Relaxed point defects in CaTa2O6 (P-31m)

Each is one defect in a periodic cell, named by the atoms that it adds and removes. Nearby atoms may have rearranged, and its site needn't be the most stable one. Unless it was free, the lattice is the bulk crystal's, which may come from another functional.

O in place of one Ta atom (Ca8O49Ta15, charge -7), loosely relaxed in r2SCAN:
72
Lattice="0 0 -9.9189 -5.2769 -9.1398 0 -10.5537 0 0" pbc="T T T"
Ca -13.167 -4.545 -9.813
Ca -7.922 -4.488 -9.827
Ca -15.784 -9.123 -9.747
Ca -5.34 -0.029 -9.746
O -13.968 -6.199 -8.589
O -6.083 -4.52 -8.636
O -13.812 -9.107 -8.463
O -11.452 -7.46 -8.469
O -11.216 -4.527 -8.496
O -3.645 -2.92 -8.493
O -8.921 -2.799 -8.503
O -6.258 -1.693 -8.486
O -1.039 -1.702 -8.495
O -3.423 -0.022 -8.456
O -8.838 -6.069 -8.4
O -5.869 -7.953 -8.034
Ta -7.569 -7.503 -7.584
Ta -13.398 -7.432 -7.381
Ta -10.498 -6.185 -7.396
Ta -5.297 -3.406 -7.428
Ta -10.557 -3.014 -7.416
Ta -2.786 -1.48 -7.374
Ta -7.79 -1.446 -7.356
O -6.98 -2.972 -6.351
O -9.599 -7.458 -6.345
O -12.192 -6.189 -6.332
O -9.898 -4.514 -6.291
O -1.673 -2.833 -6.312
O -4.378 -1.691 -6.339
O -9.571 -1.637 -6.328
O -7.077 -0.027 -6.318
O -2.112 -0.01 -6.269
O -7.131 -6.33 -6.244
O -4.468 -4.482 -6.23
O -14.607 -7.547 -6.034
Ca -5.384 -9.012 -5.12
Ca -10.424 -9.098 -5.032
Ca -7.901 -4.674 -5.032
Ca -13.166 -4.555 -5.041
O -5.819 -4.45 -3.68
O -11.182 -4.6 -3.569
O -8.837 -2.906 -3.556
O -3.582 -2.805 -3.622
O -11.476 -1.749 -3.629
O -6.216 -1.6 -3.566
O -13.912 -9.105 -3.513
O -11.523 -7.46 -3.547
O -14.066 -6.195 -3.549
O -8.786 -6.267 -3.363
O -8.59 -9.019 -3.345
O -6.216 -7.495 -3.329
Ta -5.258 -6.014 -2.629
Ta -7.908 -1.499 -2.577
Ta -2.583 -1.435 -2.604
Ta -10.466 -6.146 -2.548
Ta -5.207 -2.987 -2.454
Ta -13.185 -7.561 -2.379
Ta -10.554 -3.074 -2.433
Ta -7.775 -7.548 -1.818
O -6.908 -5.744 -1.647
O -4.491 -4.489 -1.468
O -12.2 -2.926 -1.451
O -1.629 -0.188 -1.472
O -12.514 -9.127 -1.385
O -4.292 -7.34 -1.392
O -12.19 -6.24 -1.386
O -9.868 -4.583 -1.386
O -6.88 -2.81 -1.433
O -9.54 -1.721 -1.413
O -4.217 -1.656 -1.411
O -9.706 -7.526 -1.339
O -7.446 -7.431 -0.023

O in place of one Ta atom (Ca8O49Ta15, charge +2, atomic moments summing to 2.6 μB), loosely relaxed in r2SCAN:
72
Lattice="0 0 -9.9189 -5.2769 -9.1398 0 -10.5537 0 0" pbc="T T T"
O -5.979 -4.415 -8.772
O -3.551 -2.867 -8.688
O -6.319 -1.512 -8.692
O -8.923 -2.832 -8.574
O -11.741 -7.334 -8.466
O -8.987 -6.341 -8.499
O -11.31 -4.54 -8.525
O -11.507 -1.662 -8.465
O -3.448 -0.084 -8.549
O -13.889 -9.053 -8.331
O -6.319 -7.379 -8.348
O -3.591 -5.615 -7.884
Ta -5.381 -2.94 -7.915
Ta -10.689 -6.05 -7.489
Ta -7.965 -1.553 -7.46
Ta -8.246 -7.806 -7.43
O -5.942 -6.457 -7.42
Ta -10.53 -3.049 -7.43
Ta -2.645 -1.661 -7.406
Ta -13.166 -7.767 -6.967
O -4.004 -4.859 -6.988
O -6.859 -2.936 -6.568
O -6.93 -6.351 -6.488
O -9.834 -4.575 -6.41
O -4.302 -1.94 -6.43
O -2.069 -0.052 -6.368
O -9.731 -7.53 -6.33
O -12.213 -2.953 -6.349
O -9.535 -1.747 -6.32
O -12.184 -6.231 -6.198
O -7.122 -0.153 -6.205
O -14.738 -7.59 -6.11
Ca -7.876 -4.441 -4.949
Ca -5.156 -0.202 -4.879
Ca -0.067 -0.029 -4.907
Ca -13.113 -4.497 -4.791
O -13.893 -9.138 -3.552
O -8.519 -9.11 -3.558
O -11.47 -7.516 -3.565
O -6.199 -7.411 -3.572
O -14.103 -6.228 -3.55
O -8.821 -6.227 -3.595
O -11.207 -4.572 -3.581
O -5.89 -4.549 -3.593
O -8.9 -2.868 -3.564
O -6.28 -1.726 -3.572
O -0.995 -1.722 -3.553
O -3.612 -2.81 -3.542
Ta -10.507 -6.106 -2.553
Ta -13.162 -7.621 -2.514
Ta -7.85 -7.584 -2.488
Ta -5.228 -6.067 -2.485
Ta -10.54 -3.042 -2.474
Ta -7.912 -1.521 -2.478
Ta -5.267 -3.025 -2.445
Ta -2.628 -1.483 -2.419
O -7.166 -9.102 -1.378
O -14.795 -7.403 -1.373
O -9.503 -7.393 -1.413
O -12.146 -6.297 -1.423
O -6.875 -6.245 -1.396
O -9.895 -4.577 -1.409
O -4.534 -4.537 -1.414
O -6.948 -2.894 -1.408
O -1.65 -2.854 -1.38
O -9.574 -1.696 -1.392
O -4.329 -1.609 -1.404
O -7.259 -0.005 -1.39
Ca -13.095 -4.542 -0.173
Ca -10.648 -8.933 -0.089
Ca -7.953 -4.628 -0.049
Ca -10.445 -0.025 -0.016

O in place of one Ta atom (Ca8O49Ta15, charge -2, atomic moments summing to 0.9 μB), loosely relaxed in r2SCAN:
72
Lattice="0 0 -9.9189 -5.2769 -9.1398 0 -10.5537 0 0" pbc="T T T"
Ca -7.927 -4.582 -9.882
Ca -2.669 -4.566 -9.891
Ca -10.472 -0.064 -9.89
Ca -10.541 -9.088 -9.833
O -3.921 -6.538 -8.65
O -6.01 -4.329 -8.722
O -8.49 -9.052 -8.599
O -11.659 -7.401 -8.576
O -3.546 -2.879 -8.562
O -6.218 -1.616 -8.556
O -6.103 -7.405 -8.547
O -8.912 -6.251 -8.521
O -11.287 -4.54 -8.547
O -8.883 -2.902 -8.518
O -11.476 -1.667 -8.52
O -8.644 -0.035 -8.441
O -5.23 -6.36 -8.122
Ta -10.65 -6.114 -7.591
Ta -7.804 -1.582 -7.55
Ta -2.686 -1.434 -7.561
Ta -5.197 -3.273 -7.406
Ta -10.56 -3.01 -7.337
Ta -13.36 -7.694 -7.169
Ta -7.899 -7.45 -7.222
O -4.283 -1.59 -6.472
O -7.217 -9.076 -6.37
O -9.672 -7.48 -6.414
O -12.287 -6.234 -6.394
O -9.952 -4.602 -6.369
O -6.88 -2.891 -6.372
O -7.163 -0.047 -6.356
O -4.401 -4.478 -6.332
O -1.659 -2.788 -6.348
O -9.521 -1.751 -6.317
O -7.146 -6.169 -6.232
O -14.784 -7.666 -6.097
Ca -13.16 -4.535 -5.012
Ca -7.951 -4.485 -5.017
Ca -5.244 -0.066 -5.029
Ca -0.058 -0.098 -4.979
O -11.532 -7.476 -3.564
O -6.262 -7.48 -3.558
O -14.14 -6.245 -3.553
O -11.23 -4.57 -3.55
O -8.608 -0.008 -3.551
O -8.88 -6.269 -3.55
O -5.987 -4.558 -3.547
O -8.919 -2.88 -3.537
O -3.636 -2.871 -3.544
O -11.542 -1.731 -3.526
O -6.246 -1.698 -3.549
O -3.324 -0.002 -3.543
Ta -10.557 -6.115 -2.551
Ta -5.277 -6.104 -2.592
Ta -7.907 -1.526 -2.533
Ta -2.653 -1.526 -2.506
Ta -13.201 -7.627 -2.434
Ta -7.907 -7.615 -2.41
Ta -10.56 -3.068 -2.391
Ta -5.279 -3.061 -2.398
O -9.584 -7.452 -1.399
O -4.324 -7.473 -1.44
O -12.218 -6.262 -1.411
O -6.922 -6.26 -1.409
O -9.879 -4.601 -1.391
O -4.566 -4.597 -1.428
O -6.959 -2.889 -1.405
O -1.687 -2.904 -1.377
O -9.57 -1.704 -1.384
O -4.306 -1.687 -1.378
O -7.235 -0.011 -1.393
O -1.932 -0.012 -1.398

O in place of one Ta atom (Ca8O49Ta15, charge -4, atomic moments summing to 0.9 μB), loosely relaxed in r2SCAN:
72
Lattice="0 0 -9.9189 -5.2769 -9.1398 0 -10.5537 0 0" pbc="T T T"
Ca -10.465 -0.107 -9.869
Ca -10.504 -9.131 -9.774
Ca -7.931 -4.523 -9.8
Ca -2.651 -4.543 -9.803
O -6.457 -7.251 -8.97
O -14.024 -6.246 -8.652
O -6.046 -4.48 -8.66
O -13.87 -9.121 -8.521
O -8.535 -9.104 -8.532
O -11.476 -7.463 -8.525
O -8.88 -6.201 -8.478
O -11.22 -4.543 -8.535
O -3.602 -2.893 -8.503
O -8.906 -2.816 -8.534
O -0.981 -1.68 -8.519
O -6.221 -1.641 -8.543
O -5.842 -7.97 -7.998
Ta -10.607 -6.126 -7.501
Ta -7.757 -1.447 -7.458
Ta -13.453 -7.462 -7.432
Ta -5.265 -3.381 -7.435
Ta -10.527 -2.982 -7.403
Ta -2.752 -1.456 -7.421
Ta -7.793 -7.429 -7.275
O -9.572 -7.427 -6.366
O -12.225 -6.242 -6.362
O -6.939 -2.916 -6.387
O -4.343 -1.621 -6.392
O -7.148 -0.007 -6.372
O -9.918 -4.54 -6.335
O -1.646 -2.799 -6.329
O -9.535 -1.685 -6.329
O -7.337 -9.117 -6.24
O -14.787 -7.586 -6.19
O -7.079 -6.184 -6.209
O -4.468 -4.463 -6.222
Ca -10.536 -9.119 -5.091
Ca -13.152 -4.551 -5.071
Ca -7.951 -4.49 -5.056
Ca -0.025 -0.022 -5.062
O -6.246 -7.467 -3.552
O -8.886 -6.256 -3.555
O -8.89 -2.87 -3.551
O -6.223 -1.665 -3.56
O -13.885 -9.122 -3.54
O -8.621 -9.12 -3.533
O -11.527 -7.462 -3.548
O -14.13 -6.224 -3.531
O -11.238 -4.557 -3.546
O -5.987 -4.537 -3.545
O -3.603 -2.869 -3.543
O -11.51 -1.681 -3.544
Ta -5.275 -6.077 -2.576
Ta -7.885 -1.505 -2.551
Ta -10.555 -6.101 -2.535
Ta -2.631 -1.502 -2.534
Ta -13.197 -7.604 -2.404
Ta -7.899 -7.594 -2.421
Ta -10.549 -3.049 -2.418
Ta -5.262 -3.04 -2.413
O -6.952 -6.191 -1.452
O -12.487 -9.139 -1.4
O -7.19 -9.126 -1.414
O -4.334 -7.47 -1.436
O -9.577 -7.44 -1.397
O -12.208 -6.239 -1.405
O -9.853 -4.573 -1.407
O -4.552 -4.57 -1.439
O -6.939 -2.868 -1.416
O -1.658 -2.866 -1.398
O -9.55 -1.691 -1.407
O -4.284 -1.668 -1.396

O in place of one Ta atom (Ca8O49Ta15, charge -6, atomic moments summing to 0.9 μB), loosely relaxed in r2SCAN:
72
Lattice="0 0 -9.9189 -5.2769 -9.1398 0 -10.5537 0 0" pbc="T T T"
O -7.363 -7.433 -9.8
Ca -7.912 -4.45 -9.812
Ca -2.62 -4.513 -9.822
Ca -10.427 -0.105 -9.792
Ca -5.377 -0.044 -9.738
O -13.972 -6.204 -8.648
O -6.066 -4.493 -8.632
O -13.796 -9.133 -8.486
O -11.501 -7.475 -8.457
O -8.949 -6.071 -8.467
O -11.261 -4.525 -8.467
O -3.633 -2.897 -8.481
O -8.928 -2.801 -8.482
O -1.024 -1.697 -8.494
O -3.462 -0.019 -8.465
O -6.251 -1.686 -8.44
O -5.834 -7.811 -8.198
Ta -7.677 -7.454 -7.666
Ta -13.445 -7.437 -7.441
Ta -10.568 -6.178 -7.389
Ta -5.284 -3.393 -7.415
Ta -10.563 -3.014 -7.403
Ta -2.782 -1.458 -7.375
Ta -7.791 -1.45 -7.314
O -7.298 -9.071 -6.379
O -9.583 -7.452 -6.385
O -7.163 -6.257 -6.394
O -12.265 -6.232 -6.324
O -9.933 -4.537 -6.279
O -6.968 -2.969 -6.327
O -1.664 -2.786 -6.29
O -9.57 -1.656 -6.303
O -4.341 -1.659 -6.309
O -7.13 -0.011 -6.284
O -14.821 -7.637 -6.236
O -4.445 -4.476 -6.226
Ca -10.444 -9.076 -5.032
Ca -5.391 -9.094 -5.043
Ca -7.91 -4.682 -5.038
Ca -13.149 -4.53 -5.036
O -5.83 -4.477 -3.665
O -14.066 -6.234 -3.578
O -11.158 -4.613 -3.554
O -8.842 -2.907 -3.566
O -3.575 -2.795 -3.611
O -11.485 -1.745 -3.601
O -6.199 -1.612 -3.577
O -13.889 -9.106 -3.535
O -11.473 -7.468 -3.522
O -8.563 -8.996 -3.299
O -6.231 -7.506 -3.306
O -8.747 -6.278 -3.326
Ta -5.234 -6.032 -2.63
Ta -7.891 -1.503 -2.61
Ta -2.594 -1.442 -2.573
Ta -10.437 -6.141 -2.525
Ta -5.207 -3.002 -2.45
Ta -13.162 -7.566 -2.373
Ta -10.543 -3.078 -2.421
Ta -7.744 -7.555 -1.775
O -6.87 -5.794 -1.579
O -4.472 -4.507 -1.481
O -4.27 -7.364 -1.398
O -12.17 -6.244 -1.382
O -9.855 -4.572 -1.367
O -12.187 -2.914 -1.432
O -6.879 -2.819 -1.444
O -9.52 -1.723 -1.423
O -4.225 -1.673 -1.395
O -1.64 -0.177 -1.412
O -7.23 -0.001 -1.398
O -9.634 -7.493 -1.265

Ca in place of one O atom (Ca9O47Ta16, charge +2), loosely relaxed in r2SCAN:
72
Lattice="0 0 -9.9189 -5.2769 -9.1398 0 -10.5537 0 0" pbc="T T T"
Ca -7.934 -4.58 -9.903
Ca -2.616 -4.37 -9.914
Ca -5 -0.136 -9.903
Ca -13.224 -7.812 -9.804
O -8.876 -2.753 -8.563
O -11.57 -1.797 -8.552
O -6.18 -7.471 -8.508
O -8.852 -6.296 -8.528
O -11.226 -4.608 -8.526
O -5.948 -4.586 -8.522
O -3.638 -2.831 -8.529
O -6.26 -1.643 -8.506
O -3.181 -0.013 -8.536
O -11.521 -7.525 -8.392
O -14.063 -6.356 -8.324
Ta -10.53 -6.148 -7.473
Ta -5.26 -6.078 -7.461
Ta -7.874 -7.611 -7.408
Ta -10.518 -3.09 -7.446
Ta -5.275 -3.03 -7.437
Ta -7.913 -1.523 -7.385
Ta -2.605 -1.539 -7.394
Ta -13.191 -7.64 -6.894
O -9.527 -7.47 -6.356
O -6.897 -6.265 -6.357
O -9.757 -4.558 -6.432
O -4.567 -4.553 -6.382
O -9.601 -1.627 -6.41
O -12.153 -2.882 -6.343
O -6.906 -2.836 -6.323
O -4.27 -1.714 -6.345
O -1.952 -0.017 -6.332
O -4.374 -7.478 -6.194
O -12.079 -6.187 -6.222
O -7.226 -0.068 -6.119
Ca -7.911 -4.598 -4.957
Ca -2.634 -4.481 -4.963
Ca -5.187 -0.074 -4.952
Ca -0.103 -0.073 -4.944
O -11.508 -7.434 -3.667
O -3.672 -6.257 -3.661
O -8.63 -0.082 -3.67
O -8.907 -2.912 -3.55
O -3.659 -2.898 -3.59
O -6.265 -1.743 -3.559
O -1.019 -1.732 -3.582
O -3.323 -0.013 -3.605
O -6.284 -7.487 -3.539
O -8.942 -6.239 -3.534
O -11.289 -4.576 -3.521
O -5.994 -4.639 -3.532
Ta -13.213 -7.649 -2.864
Ta -7.97 -7.61 -2.545
Ta -5.308 -3.109 -2.512
Ta -10.565 -3.049 -2.509
Ta -7.913 -1.573 -2.453
Ta -2.685 -1.552 -2.522
Ta -10.599 -6.084 -2.405
Ta -5.313 -6.144 -2.414
O -12.489 -9.123 -1.525
O -14.817 -7.541 -1.487
O -12.309 -6.357 -1.451
O -9.635 -7.47 -1.407
O -6.955 -6.313 -1.376
O -9.927 -4.576 -1.362
O -4.58 -4.626 -1.398
O -6.963 -2.913 -1.395
O -1.653 -2.808 -1.384
O -4.306 -1.79 -1.406
O -9.598 -1.659 -1.418
O -2.135 -0.013 -1.398
Ca -0.387 -0.158 -0.053

Ca in place of one O atom (Ca9O47Ta16, charge +4), loosely relaxed in r2SCAN:
72
Lattice="0 0 -9.9189 -5.2769 -9.1398 0 -10.5537 0 0" pbc="T T T"
Ca -13.141 -7.691 -9.895
O -3.579 -2.859 -8.556
O -6.194 -7.539 -8.473
O -8.868 -6.296 -8.543
O -11.229 -4.585 -8.522
O -5.932 -4.647 -8.532
O -8.831 -2.795 -8.501
O -11.55 -1.732 -8.514
O -3.235 -0.043 -8.502
O -6.283 -1.704 -8.415
O -11.644 -7.442 -8.258
O -14.098 -6.483 -8.321
Ta -10.43 -6.051 -7.454
Ta -5.158 -3.13 -7.535
Ta -10.545 -3.04 -7.47
Ta -7.904 -7.666 -7.424
Ta -5.327 -6.14 -7.393
Ta -2.61 -1.537 -7.325
Ta -7.808 -1.794 -7.178
Ta -13.111 -7.362 -6.851
O -7.343 -0.026 -6.459
O -9.557 -7.464 -6.369
O -9.777 -4.552 -6.406
O -4.508 -4.603 -6.418
O -4.285 -1.775 -6.354
O -9.582 -1.67 -6.366
O -6.94 -6.291 -6.348
O -12.152 -2.879 -6.33
O -1.981 -0.016 -6.296
O -4.339 -7.426 -6.155
O -6.868 -3.058 -6.248
O -12.072 -6.075 -6.072
Ca -5.195 -0.076 -4.958
Ca -7.937 -4.677 -4.872
Ca -2.661 -4.411 -4.888
Ca -0.081 -0.047 -4.925
O -11.511 -7.43 -3.697
O -3.694 -6.265 -3.681
O -8.569 -0.089 -3.74
O -8.626 -9.136 -3.615
O -8.889 -2.895 -3.558
O -3.678 -2.858 -3.608
O -6.25 -1.738 -3.576
O -1.025 -1.703 -3.6
O -6.309 -7.502 -3.522
O -8.974 -6.251 -3.542
O -5.996 -4.656 -3.532
O -11.295 -4.537 -3.528
Ta -13.217 -7.649 -2.911
Ta -2.697 -1.531 -2.551
Ta -7.995 -7.599 -2.532
Ta -5.316 -3.124 -2.528
Ta -10.551 -3.018 -2.538
Ta -7.894 -1.562 -2.456
Ta -5.317 -6.156 -2.401
Ta -10.609 -6.057 -2.423
O -12.479 -9.102 -1.533
O -14.809 -7.566 -1.502
O -12.339 -6.307 -1.497
O -7.531 -9.137 -1.364
O -9.678 -7.436 -1.393
O -6.965 -6.317 -1.368
O -9.943 -4.553 -1.374
O -4.569 -4.641 -1.408
O -6.948 -2.893 -1.394
O -1.604 -2.711 -1.376
O -4.282 -1.856 -1.392
O -9.573 -1.631 -1.428
Ca -0.435 -0.177 -0.168
Ca -2.565 -4.311 -0.116
Ca -4.95 -0.182 -0.072
Ca -7.93 -4.569 -0.029

Ca in place of one O atom (Ca9O47Ta16, charge -2), loosely relaxed in r2SCAN:
72
Lattice="0 0 -9.9189 -5.2769 -9.1398 0 -10.5537 0 0" pbc="T T T"
Ca -7.927 -4.641 -9.906
Ca -2.633 -4.47 -9.911
Ca -13.233 -7.925 -9.813
O -8.897 -2.8 -8.578
O -3.61 -2.84 -8.557
O -11.563 -1.778 -8.561
O -6.264 -1.677 -8.572
O -8.467 -9.112 -8.546
O -11.469 -7.546 -8.532
O -8.835 -6.279 -8.483
O -11.249 -4.642 -8.514
O -5.911 -4.626 -8.519
O -6.122 -7.487 -8.439
O -14.023 -6.381 -8.377
Ta -5.307 -3.061 -7.551
Ta -7.839 -7.528 -7.457
Ta -10.556 -3.183 -7.49
Ta -7.968 -1.553 -7.389
Ta -2.611 -1.499 -7.406
Ta -10.632 -6.269 -7.275
Ta -5.091 -6.153 -7.293
Ta -12.907 -7.675 -6.985
O -9.781 -4.532 -6.371
O -4.53 -4.518 -6.389
O -6.878 -2.872 -6.363
O -12.144 -2.82 -6.354
O -4.278 -1.702 -6.396
O -9.607 -1.641 -6.42
O -9.472 -7.478 -6.271
O -6.861 -6.24 -6.331
O -12.274 -5.884 -6.266
O -1.944 -0.004 -6.347
O -14.808 -7.395 -6.11
O -7.175 -0.145 -6.128
Ca -7.909 -4.571 -4.958
Ca -2.648 -4.337 -4.964
Ca -0.085 -0.078 -4.979
Ca -5.182 -0.099 -4.919
O -11.563 -7.406 -3.727
O -3.562 -5.992 -3.719
O -6.305 -7.519 -3.575
O -8.962 -6.232 -3.558
O -6.025 -4.609 -3.569
O -3.697 -2.833 -3.587
O -6.279 -1.77 -3.568
O -8.689 -0.096 -3.633
O -3.336 -0.002 -3.566
O -11.303 -4.54 -3.53
O -8.922 -2.92 -3.524
O -1.021 -1.717 -3.536
Ta -13.432 -7.601 -2.79
Ta -5.174 -6.274 -2.569
Ta -10.709 -6.15 -2.56
Ta -7.974 -7.529 -2.454
Ta -5.319 -3.209 -2.488
Ta -7.871 -1.549 -2.463
Ta -2.707 -1.523 -2.51
Ta -10.547 -3.066 -2.416
O -12.364 -6.36 -1.462
O -7.125 -0.049 -1.515
O -7.419 -9.129 -1.367
O -9.682 -7.46 -1.439
O -6.996 -6.296 -1.395
O -4.555 -4.662 -1.43
O -9.953 -4.606 -1.379
O -6.973 -2.943 -1.391
O -1.681 -2.832 -1.366
O -4.32 -1.793 -1.391
O -9.586 -1.659 -1.384
O -14.91 -7.602 -1.292
Ca -5.022 -0.113 -0.015
Ca -0.372 -0.109 -0.026

Ca in place of one O atom (Ca9O47Ta16, charge -4, atomic moments summing to 1.5 μB), loosely relaxed in r2SCAN:
72
Lattice="0 0 -9.9189 -5.2769 -9.1398 0 -10.5537 0 0" pbc="T T T"
Ca -13.388 -8.868 -9.815
O -11.619 -7.607 -8.552
O -5.983 -4.54 -8.551
O -3.148 -0.019 -8.569
O -6.249 -7.409 -8.52
O -8.905 -6.317 -8.523
O -11.316 -4.671 -8.511
O -3.622 -2.849 -8.544
O -11.548 -1.819 -8.53
O -6.324 -1.54 -8.549
O -14.135 -6.413 -8.424
O -8.852 -2.953 -8.404
Ta -10.687 -6.28 -7.471
Ta -10.496 -3.194 -7.47
Ta -5.398 -2.92 -7.543
Ta -7.895 -7.589 -7.44
Ta -5.225 -6.027 -7.427
Ta -2.613 -1.585 -7.403
Ta -8.037 -1.396 -7.209
Ta -13.248 -7.697 -7.067
O -4.529 -4.509 -6.46
O -9.595 -7.553 -6.402
O -6.94 -6.24 -6.37
O -9.841 -4.663 -6.413
O -4.315 -1.652 -6.41
O -1.951 -0.013 -6.359
O -12.202 -2.901 -6.341
O -6.857 -2.901 -6.327
O -9.724 -1.676 -6.346
O -4.451 -7.424 -6.247
O -12.11 -6.23 -6.178
O -7.072 -0.008 -6.114
Ca -7.887 -4.57 -4.971
Ca -13.145 -4.513 -4.949
Ca -0.099 -0.018 -4.911
Ca -5.197 -0.029 -4.83
O -3.586 -6.17 -3.782
O -11.473 -7.322 -3.654
O -8.858 -2.919 -3.738
O -8.553 -9.131 -3.581
O -8.896 -6.2 -3.602
O -5.983 -4.672 -3.565
O -3.606 -2.898 -3.603
O -6.207 -1.804 -3.647
O -8.678 -0.006 -3.571
O -6.211 -7.538 -3.482
O -11.257 -4.423 -3.51
O -0.912 -1.577 -3.433
Ta -13.27 -7.565 -2.608
Ta -10.652 -5.967 -2.582
Ta -5.365 -3.158 -2.595
Ta -7.949 -7.514 -2.49
Ta -7.976 -1.567 -2.52
Ta -2.668 -1.593 -2.476
Ta -5.059 -6.271 -2.427
Ta -10.319 -2.844 -2.357
O -12.137 -9.128 -1.62
O -12.282 -6.204 -1.459
O -9.601 -7.29 -1.419
O -6.941 -6.33 -1.36
O -4.522 -4.658 -1.432
O -9.819 -4.47 -1.383
O -6.975 -2.951 -1.445
O -4.324 -1.827 -1.421
O -7.582 -9.118 -1.327
O -1.667 -2.763 -1.315
O -14.833 -7.661 -1.158
O -9.495 -1.394 -1.088
Ca -10.206 -9.138 -0.186
Ca -2.638 -4.503 -0.053
Ca -7.915 -4.64 -0.03
Ca -0.583 -0.062 -0.01

Ca in place of one O atom (Ca9O47Ta16, charge +3, atomic moments summing to 0.5 μB), loosely relaxed in r2SCAN:
72
Lattice="0 0 -9.9189 -5.2769 -9.1398 0 -10.5537 0 0" pbc="T T T"
Ca -13.209 -7.772 -9.843
O -6.184 -7.498 -8.498
O -8.87 -6.299 -8.54
O -11.225 -4.595 -8.524
O -5.932 -4.606 -8.538
O -8.849 -2.788 -8.517
O -3.611 -2.844 -8.546
O -11.558 -1.766 -8.535
O -6.261 -1.648 -8.458
O -3.204 -0.021 -8.519
O -11.587 -7.493 -8.32
O -14.07 -6.378 -8.333
Ta -10.478 -6.097 -7.47
Ta -10.528 -3.064 -7.455
Ta -5.21 -3.07 -7.488
Ta -7.881 -7.632 -7.408
Ta -5.283 -6.1 -7.447
Ta -2.6 -1.533 -7.37
Ta -7.852 -1.639 -7.275
Ta -13.146 -7.522 -6.897
O -9.533 -7.457 -6.358
O -6.911 -6.267 -6.363
O -9.791 -4.561 -6.408
O -4.552 -4.567 -6.396
O -4.275 -1.741 -6.353
O -9.593 -1.632 -6.389
O -12.154 -2.873 -6.336
O -6.91 -2.945 -6.312
O -1.959 -0.013 -6.319
O -4.348 -7.452 -6.192
O -12.093 -6.152 -6.166
O -7.241 -0.049 -6.228
Ca -5.189 -0.072 -4.95
Ca -7.929 -4.642 -4.916
Ca -2.644 -4.451 -4.932
Ca -0.093 -0.055 -4.93
O -11.511 -7.433 -3.678
O -3.683 -6.261 -3.669
O -8.607 -0.086 -3.696
O -8.902 -2.91 -3.552
O -3.667 -2.882 -3.599
O -6.265 -1.745 -3.571
O -1.02 -1.722 -3.588
O -3.332 -0.008 -3.608
O -6.3 -7.488 -3.539
O -8.958 -6.245 -3.533
O -11.294 -4.566 -3.521
O -6 -4.645 -3.533
Ta -13.216 -7.65 -2.884
Ta -7.98 -7.609 -2.538
Ta -5.312 -3.114 -2.525
Ta -10.564 -3.04 -2.521
Ta -7.909 -1.572 -2.453
Ta -2.689 -1.547 -2.529
Ta -10.604 -6.077 -2.406
Ta -5.319 -6.148 -2.411
O -12.486 -9.118 -1.527
O -14.822 -7.555 -1.496
O -12.323 -6.347 -1.462
O -9.652 -7.462 -1.4
O -6.96 -6.317 -1.372
O -9.936 -4.571 -1.363
O -4.578 -4.632 -1.407
O -6.955 -2.902 -1.394
O -1.64 -2.781 -1.383
O -4.301 -1.811 -1.404
O -9.59 -1.654 -1.421
O -2.174 -0.01 -1.387
Ca -2.598 -4.364 -0.051
Ca -0.399 -0.158 -0.103
Ca -7.932 -4.572 -0.007
Ca -4.988 -0.156 -0.018

Ca in place of one O atom (Ca9O47Ta16, charge +1, atomic moments summing to 0.7 μB), loosely relaxed in r2SCAN:
72
Lattice="0 0 -9.9189 -5.2769 -9.1398 0 -10.5537 0 0" pbc="T T T"
Ca -7.932 -4.58 -9.908
Ca -2.626 -4.384 -9.911
Ca -5.013 -0.137 -9.909
Ca -13.226 -7.816 -9.807
O -8.879 -2.771 -8.559
O -11.572 -1.796 -8.561
O -6.177 -7.467 -8.513
O -8.84 -6.282 -8.521
O -11.228 -4.615 -8.532
O -5.96 -4.578 -8.516
O -3.635 -2.837 -8.527
O -6.262 -1.647 -8.518
O -3.189 -0.01 -8.539
O -11.502 -7.531 -8.404
O -14.062 -6.322 -8.336
Ta -10.538 -6.161 -7.467
Ta -5.243 -6.072 -7.451
Ta -10.52 -3.1 -7.455
Ta -7.863 -7.601 -7.419
Ta -5.295 -3.023 -7.441
Ta -7.932 -1.507 -7.389
Ta -2.609 -1.539 -7.405
Ta -13.191 -7.637 -6.889
O -9.522 -7.473 -6.358
O -6.901 -6.258 -6.357
O -9.754 -4.552 -6.433
O -4.564 -4.549 -6.378
O -4.272 -1.707 -6.352
O -9.618 -1.618 -6.424
O -12.157 -2.88 -6.347
O -6.899 -2.835 -6.322
O -1.95 -0.016 -6.341
O -4.398 -7.483 -6.208
O -12.07 -6.168 -6.214
O -7.219 -0.086 -6.126
Ca -7.911 -4.596 -4.957
Ca -2.634 -4.48 -4.959
Ca -5.187 -0.072 -4.952
Ca -0.107 -0.072 -4.944
O -11.466 -7.45 -3.659
O -3.675 -6.217 -3.644
O -8.905 -2.914 -3.553
O -3.657 -2.901 -3.583
O -6.258 -1.753 -3.565
O -1.018 -1.732 -3.573
O -8.662 -0.102 -3.65
O -3.329 -0.014 -3.593
O -6.292 -7.491 -3.541
O -8.933 -6.235 -3.533
O -11.287 -4.572 -3.523
O -6.002 -4.64 -3.53
Ta -13.208 -7.649 -2.87
Ta -7.975 -7.599 -2.535
Ta -10.551 -3.053 -2.497
Ta -5.314 -3.123 -2.51
Ta -7.906 -1.557 -2.461
Ta -2.683 -1.552 -2.512
Ta -5.299 -6.163 -2.417
Ta -10.619 -6.093 -2.413
O -14.85 -7.562 -1.48
O -7.173 -0.001 -1.526
O -9.634 -7.463 -1.396
O -12.309 -6.331 -1.443
O -6.966 -6.305 -1.379
O -9.906 -4.575 -1.372
O -4.589 -4.634 -1.388
O -6.963 -2.921 -1.399
O -1.652 -2.818 -1.38
O -4.306 -1.796 -1.401
O -9.592 -1.667 -1.412
O -2.129 -0.015 -1.392
Ca -0.37 -0.152 -0.054
